Relaxed structures from a DFT study of these cases:
- an O vacancy with added H and F near the interface of amorphous Al2O3 on amorphous InGaZnO4
- an O vacancy near the interface of amorphous Al2O3 on amorphous InGaZnO4

They can include metastable forms and reference structures, such as a clean host or a free molecule. Learned potentials proposed many of the starting structures, and made any amorphous part.

A periodic cell (Al52FGa20HIn20O157Zn20, charge +2), relaxed in r2SCAN:
271
Lattice="11 0 0 0 11 0 0 0 25.6374" pbc="T T T"
O 7.526 9.451 0.22
O 0.277 9.885 0.244
Ga 8.31 3.713 0.298
In 2.526 3.864 0.433
Zn 6.933 0.235 0.665
Zn 3.547 0.491 0.679
O 5.707 7.143 0.72
Ga 5.768 5.256 1.019
In 9.377 9.075 1.004
O 5.84 3.201 1.14
O 8.922 5.301 1.137
In 3.559 7.474 1.074
In 10.913 6.117 1.183
O 1.374 7.672 1.154
O 3.863 5.263 1.374
O 9.076 2.618 1.6
Zn 10.97 2.875 1.622
O 3.318 9.765 1.608
O 0.415 0.955 1.73
O 3.088 2.179 1.656
Zn 1.433 9.588 1.851
O 0.904 4.442 2.198
O 5.773 0.276 2.352
O 8.754 10.61 2.404
Ga 5.744 2.115 2.549
O 9.539 7.576 2.535
O 6.277 5.394 2.935
Ga 10.332 0.287 3.034
Zn 8.447 5.818 2.995
O 4.165 7.559 3.104
Zn 4.295 4.757 3.243
Ga 2.781 2.007 3.444
Zn 8.824 2.844 3.491
O 0.353 9.723 3.509
In 4.225 9.802 3.495
O 0.851 6.693 3.733
O 7.108 2.08 3.805
O 4.545 2.798 3.85
Ga 1.044 4.84 4.033
Ga 10.598 8.021 3.988
In 7.294 10.838 4.032
O 2.922 0.358 4.176
O 9.515 4.511 4.16
Zn 2.66 7.133 4.255
In 5.951 7.152 4.253
O 6.011 9.226 4.34
O 1.578 2.974 4.419
O 10.079 1.417 4.471
O 2.988 5.212 4.548
H 6.431 4.407 4.618
O 7.879 6.691 4.989
Zn 1.559 10.244 5.031
O 2.877 8.837 5.098
Ga 5.67 2.361 5.411
O 8.657 9.978 5.399
O 6.483 4.106 5.548
Zn 0.091 2.841 5.733
O 6.453 0.773 5.835
O 10.526 8.09 5.804
In 8.581 4.813 6.008
O 0.726 4.876 5.984
O 4.981 6.832 6.112
In 2.74 4.032 6.323
In 9.652 0.488 6.375
O 4.134 2.352 6.535
In 8.522 8.141 6.508
O 0.718 10.755 6.703
O 9.378 2.798 6.776
Zn 0.27 6.566 6.774
In 3.807 8.334 6.902
Zn 2.738 0.961 7.108
O 1.418 2.519 7.223
O 4.09 10.419 7.281
O 9.337 6.22 7.419
Zn 5.48 5.652 7.509
O 1.697 7.724 7.613
In 6.339 10.811 7.63
O 7.006 8.782 7.788
F 7.332 4.445 7.885
O 3.974 4.513 7.946
Ga 0.773 9.343 7.923
O 8.459 0.399 8.092
In 8.145 2.489 8.546
Ga 4.438 2.759 8.524
O 6.119 1.925 8.577
O 10.124 9.086 8.724
In 0.339 3.118 8.941
O 4.198 8.331 9.004
O 3.352 1.223 9.094
Zn 8.654 5.572 9.159
Ga 3.869 10.232 9.198
O 5.979 6.112 9.326
O 1.961 9.812 9.331
O 10.945 1.165 9.52
O 9.444 3.829 9.559
Zn 2.282 7.591 9.575
In 6.314 8.185 9.701
O 5.702 10.423 9.735
O 1.803 3.963 10.046
In 9.403 10.905 9.986
Zn 1.657 0.555 10.108
Ga 10.042 7.942 10.24
O 8.357 7.114 10.282
O 4.604 3.443 10.352
O 0.523 6.911 10.376
Zn 6.119 1.27 10.522
Ga 4.77 5.296 10.469
O 8.094 1.499 10.551
O 3.27 6.439 10.772
Ga 2.97 3.009 11.217
O 9.8 9.41 11.374
O 2.194 1.428 11.683
In 1.272 5.355 11.655
In 9.18 2.79 11.821
O 3.403 9.382 11.817
O 5.926 8.533 11.928
Ga 4.257 7.553 11.994
O 5.495 5.974 12.086
Zn 7.592 6.316 12.05
O 5.229 1.249 12.2
O 10.954 3.706 12.229
O 8.13 4.534 12.371
Zn 4.982 10.363 12.438
O 2.923 4.258 12.53
O 10.145 1.049 12.767
Ga 0.967 1.271 13.043
O 8.328 7.793 13.241
Ga 9.83 8.987 13.184
Ga 2.303 9.12 13.321
O 0.566 8.28 13.427
Zn 4.384 4.929 13.499
O 3.275 7.362 13.505
Ga 5.952 2.042 13.666
O 7.816 2.18 13.707
O 0.622 5.625 13.661
Ga 6.715 8.471 13.785
O 1.566 10.762 13.893
O 5.906 3.841 14.002
Al 0.073 4.007 14.047
Al 7.763 4.081 14.049
O 6.249 10.222 14.052
O 1.024 2.541 14.315
Al 0.661 7.002 14.679
O 9.523 9.95 14.686
In 9.324 1.069 14.81
O 9.447 3.804 14.822
O 7.489 5.61 15.017
O 3.169 9.262 15.082
O 5.754 7.636 15.214
O 5.323 1.47 15.347
Al 3.676 7.537 15.332
O 4.157 5.724 15.355
Al 1.998 10.461 15.635
O 10.234 7.255 15.656
Al 6.181 10.952 15.669
O 3.093 3.431 15.818
Al 5.859 5.72 15.836
O 2.007 6.803 15.752
Al 1.432 2.539 16.071
O 0.678 4.28 16.081
Al 2.467 5.072 16.088
Al 8.659 6.513 16.055
O 7.817 0.338 16.213
Al 9.869 8.991 16.188
O 2.285 1.022 16.295
Al 4.616 2.783 16.397
O 8.197 8.261 16.364
O 0.545 9.667 16.355
O 10.558 1.883 16.453
Al 9.843 3.586 16.658
O 5.774 4.116 16.756
O 5.549 9.769 16.796
Al 6.533 8.242 16.939
O 8.097 2.81 17.231
O 8.937 5.149 17.184
O 3.979 7.684 17.296
O 6.664 6.412 17.363
Al 7.3 4.317 17.619
O 2.772 10.194 17.7
Al 7.905 1.16 17.774
O 4.325 1.958 17.916
O 2.538 5.223 17.857
Al 4.22 9.325 17.86
Al 2.667 1.079 18.133
O 1.555 2.586 18.055
Al 1.041 9.602 18.062
Al 2.747 6.89 18.331
O 10.17 9.099 18.445
O 10.333 3.517 18.491
Al 10.9 1.792 18.638
Al 1.167 4.312 18.63
O 1.388 7.97 18.572
O 6.497 0.542 18.652
O 9.336 0.81 18.741
O 6.75 8.514 18.721
O 0.88 0.203 18.828
O 0.131 5.757 18.873
Al 7.214 6.796 19.145
Al 9.47 5.055 19.197
Al 10.707 7.444 19.248
O 7.475 4.752 19.325
O 8.955 6.848 19.317
Al 5.135 1.533 19.463
O 4.566 9.357 19.647
Al 9.488 10.287 19.621
Al 6.395 9.983 19.794
O 3.359 0.915 19.879
O 3.468 6.748 19.943
O 1.881 4.243 20.34
O 0.449 1.907 20.447
O 5.964 6.401 20.357
O 5.998 2.814 20.455
O 8.011 10.168 20.508
Al 0.978 0.191 20.709
Al 4.85 7.772 20.742
Al 6.166 4.632 20.773
O 5.583 0.365 20.884
O 9.777 4.714 20.927
O 2.096 9.766 20.858
Al 3.774 10.504 20.935
Al 2.953 5.478 21.049
O 0.113 7.486 20.984
O 10.463 10.325 21.053
Al 1.3 2.997 21.467
O 6.2 8.786 21.486
O 4.385 4.588 21.642
Al 6.602 1.663 21.812
Al 0.055 5.787 21.791
Al 1.676 8.165 21.76
O 3.614 8.196 22.023
Al 7.605 9.612 22.135
O 8.274 2.329 22.248
O 1.818 6.268 22.151
O 7.203 4.845 22.29
Al 8.889 4.175 22.372
O 0.992 0.453 22.535
O 2.691 2.446 22.499
O 0.422 3.957 22.63
O 3.875 10.921 22.756
Al 4.143 3.366 22.9
Al 10.618 10.213 22.852
O 6.999 0.091 23.026
O 9.07 9.063 22.994
O 5.613 2.397 23.124
O 9.795 5.922 23.09
Al 2.469 0.837 23.298
O 0.775 8.835 23.279
Al 4.132 7.869 23.644
Al 6.598 5.74 23.691
O 5.037 6.413 23.699
Al 5.352 10.789 23.738
Al 9.279 7.444 23.755
Al 8.695 1.684 23.862
O 10.003 0.511 24.196
O 9.314 3.518 24.219
O 7.583 7.146 24.204
Al 0.089 3.933 24.319
O 5.324 9.092 24.281
O 4.058 3.471 24.678
O 2.815 7.985 24.787
O 2.154 0.518 24.967
Al 5.706 2.604 24.996
Al 1.032 8.357 25.011
O 6.724 4.591 25.083
O 5.188 0.783 25.227
O 7.497 1.928 25.177
O 0.98 5.139 25.23
O 10.259 7.633 25.235
Al 6.528 8.175 25.205
O 0.613 2.574 25.339
Al 0.444 0.721 25.487

A periodic cell (Al52FGa20HIn20O157Zn20), relaxed in r2SCAN:
271
Lattice="11 0 0 0 11 0 0 0 25.6374" pbc="T T T"
O 7.545 9.495 0.192
O 0.296 9.909 0.216
Ga 8.3 3.746 0.303
In 2.534 3.905 0.48
O 5.676 7.174 0.645
Zn 7.012 0.29 0.747
Zn 3.571 0.543 0.728
Ga 5.766 5.293 1.006
In 9.391 9.107 1.005
O 5.873 3.236 1.141
O 8.932 5.332 1.1
In 3.556 7.506 1.091
O 1.379 7.707 1.142
In 10.922 6.145 1.204
O 3.874 5.296 1.394
O 9.07 2.647 1.593
Zn 10.971 2.889 1.631
O 3.334 9.804 1.625
O 0.402 0.967 1.71
O 3.092 2.216 1.686
Zn 1.443 9.63 1.85
O 0.923 4.458 2.173
O 5.83 0.392 2.376
O 8.728 10.671 2.355
O 9.553 7.599 2.507
Ga 5.793 2.226 2.617
O 6.313 5.475 2.85
Ga 10.312 0.314 3.025
Zn 8.423 5.837 2.975
O 4.15 7.58 3.106
Zn 4.381 4.83 3.311
Ga 2.816 2.066 3.49
Zn 8.865 2.909 3.498
O 0.335 9.747 3.485
In 4.207 9.825 3.544
O 0.857 6.709 3.711
O 7.129 2.247 3.897
O 4.56 2.875 3.894
Ga 1.016 4.85 4.028
Ga 10.596 8.031 3.983
O 9.578 4.584 4.133
In 7.274 10.911 4.052
O 2.917 0.397 4.197
In 5.967 7.179 4.232
Zn 2.669 7.136 4.298
O 6.033 9.25 4.268
O 10.062 1.462 4.436
O 1.542 2.994 4.408
O 2.985 5.219 4.561
O 7.894 6.734 4.949
Zn 1.542 10.258 5.02
O 2.868 8.858 5.114
O 8.656 10.016 5.366
Ga 5.739 2.514 5.482
Zn 0.044 2.894 5.747
O 6.312 0.791 5.778
O 10.532 8.125 5.799
In 8.472 4.818 5.943
O 6.454 4.14 6.024
O 0.729 4.884 5.985
O 4.937 6.855 6.055
In 9.663 0.517 6.355
In 2.698 4.058 6.359
In 8.51 8.172 6.494
O 4.101 2.416 6.575
O 9.305 2.859 6.749
O 0.726 10.766 6.706
Zn 0.233 6.561 6.751
In 3.794 8.311 6.94
Zn 2.724 0.938 7.058
Zn 5.432 5.372 7.148
O 1.401 2.49 7.189
O 4.067 10.408 7.298
O 9.321 6.2 7.367
O 1.676 7.701 7.602
In 6.297 10.865 7.6
O 6.97 8.839 7.752
Ga 0.723 9.321 7.877
O 8.425 0.429 8.055
O 3.909 4.545 8.098
In 8.143 2.518 8.54
Ga 4.387 2.707 8.531
F 7.377 4.507 8.503
O 6.088 1.916 8.565
O 10.06 9.043 8.675
In 0.434 2.969 8.966
O 3.272 1.188 9.106
O 5.75 6.2 9.13
O 4.188 8.341 9.065
Zn 9.095 5.511 9.162
H 6.56 5.667 9.223
Ga 3.831 10.234 9.205
O 1.905 9.728 9.341
O 10.937 1.067 9.626
O 9.604 3.719 9.63
Zn 2.145 7.624 9.569
In 6.319 8.293 9.677
O 5.646 10.463 9.793
In 9.31 10.86 9.931
O 1.849 3.882 10.093
Zn 1.63 0.426 10.201
Ga 4.477 5.255 10.231
O 8.279 7.02 10.204
Ga 9.947 7.919 10.196
O 0.37 6.789 10.32
O 4.593 3.389 10.366
Zn 6.094 1.319 10.523
O 8.062 1.51 10.551
O 3.107 6.441 10.744
Ga 2.993 2.928 11.283
O 9.782 9.369 11.353
In 1.236 5.291 11.63
O 2.204 1.352 11.742
In 9.207 2.777 11.767
O 5.413 5.935 11.84
O 3.377 9.372 11.818
Ga 4.226 7.535 11.911
O 5.898 8.513 11.947
Zn 7.526 6.262 11.958
O 5.196 1.267 12.223
O 10.981 3.64 12.262
O 8.166 4.528 12.376
Zn 4.996 10.361 12.373
O 2.913 4.224 12.556
O 10.128 1.048 12.815
Ga 0.951 1.24 13.076
Ga 9.813 8.926 13.142
O 8.301 7.742 13.212
Ga 2.308 9.102 13.329
Zn 4.419 4.97 13.391
O 0.574 8.249 13.421
O 3.327 7.339 13.485
Ga 5.935 2.066 13.673
O 7.794 2.18 13.744
O 0.621 5.586 13.657
Ga 6.698 8.454 13.753
O 1.543 10.726 13.931
O 5.911 3.878 13.987
Al 7.788 4.065 14.04
O 6.253 10.208 14.048
Al 0.085 3.969 14.055
O 1.039 2.511 14.349
O 9.511 9.916 14.637
Al 0.671 6.965 14.659
In 9.312 1.054 14.808
O 9.464 3.78 14.839
O 7.508 5.578 15.031
O 3.153 9.223 15.098
O 5.767 7.61 15.215
O 4.166 5.694 15.34
Al 3.694 7.503 15.313
O 5.335 1.466 15.361
O 10.237 7.225 15.63
O 2.018 6.774 15.733
Al 1.986 10.425 15.664
Al 6.189 10.938 15.656
O 3.098 3.401 15.849
Al 5.866 5.676 15.816
Al 1.44 2.516 16.096
O 0.69 4.26 16.111
Al 2.488 5.049 16.082
Al 8.667 6.487 16.061
Al 9.866 8.963 16.107
O 7.828 0.309 16.221
O 2.281 0.991 16.319
Al 4.618 2.756 16.42
O 8.217 8.238 16.379
O 0.511 9.651 16.385
O 10.562 1.861 16.481
Al 9.854 3.566 16.667
O 5.778 4.089 16.767
O 5.552 9.754 16.787
Al 6.536 8.218 16.925
O 8.101 2.791 17.24
O 8.95 5.13 17.194
O 3.994 7.661 17.294
O 6.675 6.385 17.357
Al 7.308 4.303 17.62
O 2.76 10.156 17.707
Al 7.913 1.139 17.781
O 4.323 1.927 17.935
O 2.55 5.213 17.857
Al 4.224 9.306 17.854
O 1.565 2.574 18.071
Al 1.02 9.579 18.096
Al 2.659 1.049 18.155
Al 2.763 6.876 18.333
O 10.338 3.504 18.503
O 10.203 9.088 18.547
Al 10.904 1.782 18.642
Al 1.173 4.305 18.625
O 1.396 7.941 18.57
O 6.503 0.522 18.654
O 6.755 8.497 18.71
O 0.892 0.202 18.838
O 9.341 0.8 18.758
O 0.132 5.744 18.88
Al 7.218 6.782 19.138
Al 9.475 5.039 19.209
O 7.482 4.729 19.328
O 8.956 6.827 19.326
Al 10.711 7.431 19.27
Al 5.137 1.504 19.479
O 4.571 9.341 19.641
Al 9.495 10.29 19.66
Al 6.399 9.961 19.797
O 3.355 0.886 19.898
O 3.477 6.741 19.949
O 1.888 4.245 20.339
O 5.964 6.383 20.341
O 0.459 1.913 20.457
O 6.002 2.794 20.458
O 8.01 10.164 20.519
Al 0.992 0.2 20.728
Al 4.861 7.758 20.746
Al 6.167 4.616 20.773
O 2.081 9.755 20.849
O 5.584 0.343 20.885
O 9.787 4.702 20.94
O 0.117 7.473 20.999
Al 3.773 10.467 20.958
Al 2.962 5.473 21.053
O 10.463 10.365 21.088
Al 1.312 3.005 21.476
O 6.219 8.765 21.467
O 4.39 4.57 21.628
Al 6.602 1.649 21.828
Al 0.069 5.78 21.812
Al 1.675 8.17 21.769
O 3.625 8.244 22.01
Al 7.601 9.612 22.148
O 8.271 2.333 22.248
O 1.841 6.281 22.154
O 7.203 4.854 22.281
Al 8.881 4.185 22.381
O 1.023 0.459 22.548
O 2.704 2.459 22.503
O 0.46 3.99 22.638
O 3.884 10.932 22.767
Al 4.151 3.379 22.92
Al 10.626 10.235 22.878
O 6.988 0.094 23.017
O 9.075 9.078 22.997
O 5.612 2.399 23.131
O 9.791 5.937 23.087
Al 2.492 0.859 23.319
O 0.782 8.846 23.275
O 5.028 6.422 23.596
Al 4.14 7.889 23.636
Al 6.593 5.766 23.675
Al 9.282 7.458 23.762
Al 5.356 10.817 23.769
Al 8.718 1.721 23.869
O 10.015 0.535 24.186
O 9.327 3.54 24.196
O 7.576 7.175 24.183
Al 0.104 3.961 24.329
O 5.339 9.108 24.254
O 4.062 3.49 24.691
O 2.826 8.002 24.776
O 2.182 0.556 24.986
Al 5.711 2.614 25.017
Al 1.041 8.372 25.014
O 6.719 4.62 25.059
O 5.199 0.806 25.246
O 7.511 1.955 25.167
O 0.99 5.174 25.226
O 10.267 7.656 25.226
Al 6.545 8.222 25.199
O 0.612 2.595 25.331
Al 0.465 0.747 25.492

A periodic cell (Al52FGa20HIn20O157Zn20), relaxed in r2SCAN:
271
Lattice="11 0 0 0 11 0 0 0 25.6374" pbc="T T T"
O 7.535 9.464 0.18
O 0.296 9.888 0.199
Ga 8.307 3.736 0.293
In 2.516 3.871 0.443
Zn 6.995 0.258 0.709
Zn 3.568 0.508 0.708
O 5.697 7.135 0.684
Ga 5.757 5.247 1.022
In 9.387 9.089 0.981
O 5.826 3.204 1.118
O 8.917 5.327 1.116
In 3.554 7.481 1.076
O 1.374 7.685 1.139
In 10.923 6.125 1.213
O 3.853 5.271 1.358
O 9.072 2.642 1.581
Zn 10.968 2.871 1.61
O 3.323 9.76 1.591
O 0.397 0.949 1.694
O 3.068 2.189 1.66
Zn 1.432 9.605 1.84
O 0.918 4.429 2.174
O 5.768 0.31 2.331
O 8.723 10.654 2.325
O 9.53 7.606 2.506
Ga 5.739 2.147 2.555
O 6.259 5.385 2.911
Ga 10.306 0.292 3.005
Zn 8.448 5.849 2.981
O 4.134 7.54 3.101
Zn 4.252 4.794 3.254
Ga 2.757 2.034 3.458
Zn 8.848 2.866 3.494
O 0.334 9.734 3.481
In 4.202 9.795 3.501
O 0.801 6.68 3.682
O 7.118 2.122 3.787
O 4.525 2.817 3.843
Ga 0.891 4.819 4.044
Ga 10.576 8.033 3.982
In 7.273 10.865 4.009
O 2.899 0.362 4.144
O 9.631 4.543 4.106
In 5.941 7.146 4.24
Zn 2.609 7.116 4.254
O 6.014 9.22 4.275
O 10.052 1.426 4.427
O 1.521 2.974 4.419
H 6.41 4.418 4.601
O 2.935 5.213 4.55
O 7.9 6.669 4.915
Zn 1.547 10.248 5.022
O 2.858 8.83 5.084
O 8.655 9.964 5.324
Ga 5.636 2.389 5.414
O 6.463 4.127 5.536
O 6.38 0.768 5.787
Zn 0.092 2.809 5.787
O 10.53 8.104 5.797
In 8.61 4.814 5.97
O 0.691 4.891 6.011
O 4.995 6.843 6.107
In 9.655 0.459 6.332
In 2.71 4.087 6.348
O 4.097 2.383 6.534
In 8.497 8.14 6.467
O 9.33 2.84 6.724
O 0.745 10.773 6.713
Zn 0.245 6.582 6.809
In 3.799 8.332 6.9
Zn 2.704 0.972 7.111
O 1.412 2.545 7.261
O 4.066 10.43 7.286
O 9.298 6.248 7.408
Zn 5.513 5.643 7.484
O 1.7 7.726 7.628
In 6.308 10.831 7.611
O 6.986 8.809 7.758
F 7.291 4.449 7.872
Ga 0.784 9.352 7.928
O 8.44 0.405 8.048
O 3.982 4.543 7.971
O 6.095 1.925 8.546
In 8.131 2.492 8.501
Ga 4.418 2.773 8.511
O 10.132 9.085 8.732
In 0.321 3.157 8.97
O 4.189 8.344 9.017
O 3.329 1.25 9.114
Zn 8.591 5.589 9.129
Ga 3.848 10.252 9.199
O 6.005 6.132 9.321
O 1.95 9.833 9.359
O 10.894 1.226 9.646
O 9.392 3.842 9.566
Zn 2.298 7.613 9.584
In 6.325 8.217 9.68
O 5.663 10.445 9.77
In 9.365 10.876 9.935
Zn 1.622 0.582 10.123
O 1.837 3.962 10.055
Ga 10.058 7.94 10.244
O 8.37 7.12 10.302
O 4.638 3.44 10.36
Ga 4.793 5.301 10.441
O 0.561 6.936 10.421
Zn 6.092 1.303 10.506
O 8.063 1.486 10.538
O 3.288 6.436 10.783
Ga 2.999 2.994 11.21
O 9.84 9.415 11.388
In 1.345 5.376 11.645
O 2.208 1.426 11.72
In 9.177 2.794 11.727
O 3.402 9.373 11.853
Zn 7.603 6.298 12.025
Ga 4.268 7.553 12.003
O 5.925 8.538 11.965
O 10.947 3.741 12.13
O 5.513 5.969 12.081
O 5.236 1.26 12.222
O 8.158 4.522 12.398
Zn 5.013 10.367 12.394
O 2.944 4.235 12.542
O 10.164 1.138 12.83
Ga 0.994 1.297 13.087
Ga 9.837 8.95 13.17
O 8.335 7.764 13.261
Ga 2.303 9.119 13.339
Zn 4.406 4.934 13.483
O 3.291 7.343 13.522
O 0.583 8.255 13.461
Ga 5.959 2.045 13.686
O 0.677 5.575 13.704
O 7.819 2.189 13.774
Ga 6.719 8.465 13.778
Al 0.014 3.984 13.889
O 1.55 10.765 13.927
O 5.913 3.846 14.028
Al 7.783 4.069 14.065
O 6.273 10.221 14.065
O 1.035 2.627 14.336
Al 0.684 6.968 14.697
O 9.53 9.929 14.667
In 9.327 1.051 14.816
O 9.499 3.86 14.836
O 7.498 5.589 15.042
O 3.154 9.247 15.103
O 5.765 7.628 15.226
Al 3.69 7.525 15.338
O 5.336 1.461 15.371
O 4.169 5.711 15.371
O 10.247 7.23 15.661
Al 1.988 10.45 15.662
Al 6.2 10.943 15.674
O 3.098 3.416 15.849
Al 5.868 5.698 15.846
O 2.021 6.784 15.783
Al 1.422 2.542 16.104
Al 2.511 5.065 16.128
Al 8.673 6.49 16.065
O 7.839 0.302 16.233
Al 9.87 8.972 16.153
O 2.275 1.018 16.304
O 10.562 1.879 16.43
Al 4.621 2.765 16.416
O 0.726 4.272 16.387
O 8.213 8.239 16.378
O 0.528 9.661 16.382
Al 9.872 3.58 16.675
O 5.775 4.1 16.781
O 5.557 9.765 16.801
Al 6.537 8.229 16.938
O 8.1 2.788 17.218
O 8.938 5.131 17.202
O 3.998 7.688 17.302
O 6.664 6.402 17.374
Al 7.309 4.292 17.627
O 2.764 10.182 17.705
Al 7.921 1.144 17.782
O 4.324 1.933 17.93
O 2.623 5.225 17.894
Al 4.226 9.329 17.861
O 1.555 2.539 18.108
Al 1.028 9.585 18.089
Al 2.663 1.06 18.152
Al 2.773 6.896 18.341
O 10.303 3.48 18.525
Al 1.147 4.321 18.494
O 10.183 9.079 18.496
O 1.399 7.953 18.575
O 6.508 0.531 18.656
Al 10.91 1.786 18.706
O 6.765 8.506 18.721
O 9.346 0.798 18.758
O 0.114 5.75 18.832
O 0.876 0.182 18.862
Al 7.216 6.786 19.145
Al 9.473 5.035 19.207
O 7.475 4.727 19.331
O 8.952 6.827 19.339
Al 10.708 7.424 19.253
Al 5.138 1.508 19.473
O 4.576 9.348 19.645
Al 9.5 10.277 19.645
Al 6.405 9.969 19.799
O 3.364 0.886 19.893
O 3.477 6.764 19.958
O 1.848 4.261 20.296
O 5.965 6.386 20.35
O 0.443 1.884 20.495
O 6.002 2.794 20.453
O 8.017 10.165 20.518
Al 0.987 0.172 20.741
Al 6.162 4.614 20.766
Al 4.862 7.761 20.751
O 5.59 0.346 20.885
O 9.786 4.697 20.934
O 2.094 9.743 20.853
Al 2.946 5.461 21.014
O 0.126 7.456 20.981
Al 3.778 10.472 20.952
O 10.464 10.32 21.081
Al 1.313 3.021 21.442
O 6.218 8.768 21.476
O 4.377 4.565 21.606
Al 6.601 1.646 21.82
Al 0.076 5.765 21.799
Al 1.684 8.149 21.761
O 3.631 8.229 22.02
O 1.847 6.265 22.146
Al 7.608 9.606 22.144
O 8.271 2.321 22.242
O 7.199 4.84 22.279
Al 8.88 4.175 22.37
O 2.695 2.442 22.472
O 1.017 0.413 22.56
O 0.463 3.982 22.628
O 3.886 10.923 22.761
Al 4.14 3.368 22.892
Al 10.624 10.2 22.875
O 6.99 0.082 23.022
O 9.072 9.055 22.999
O 5.611 2.402 23.115
O 9.797 5.917 23.082
Al 2.488 0.848 23.306
O 0.775 8.807 23.268
O 5.028 6.395 23.631
Al 4.135 7.858 23.638
Al 6.593 5.738 23.682
Al 9.281 7.434 23.758
Al 5.355 10.781 23.759
Al 8.708 1.699 23.862
O 10.004 0.513 24.183
O 9.32 3.527 24.191
O 7.577 7.145 24.187
Al 0.095 3.952 24.312
O 5.328 9.077 24.269
O 4.047 3.469 24.664
O 2.818 7.968 24.771
O 2.18 0.546 24.975
Al 5.701 2.597 24.991
Al 1.036 8.341 25.006
O 6.722 4.594 25.067
O 5.193 0.787 25.224
O 7.502 1.937 25.162
O 0.975 5.159 25.223
O 10.262 7.63 25.225
Al 6.538 8.18 25.204
O 0.609 2.58 25.31
Al 0.46 0.727 25.473
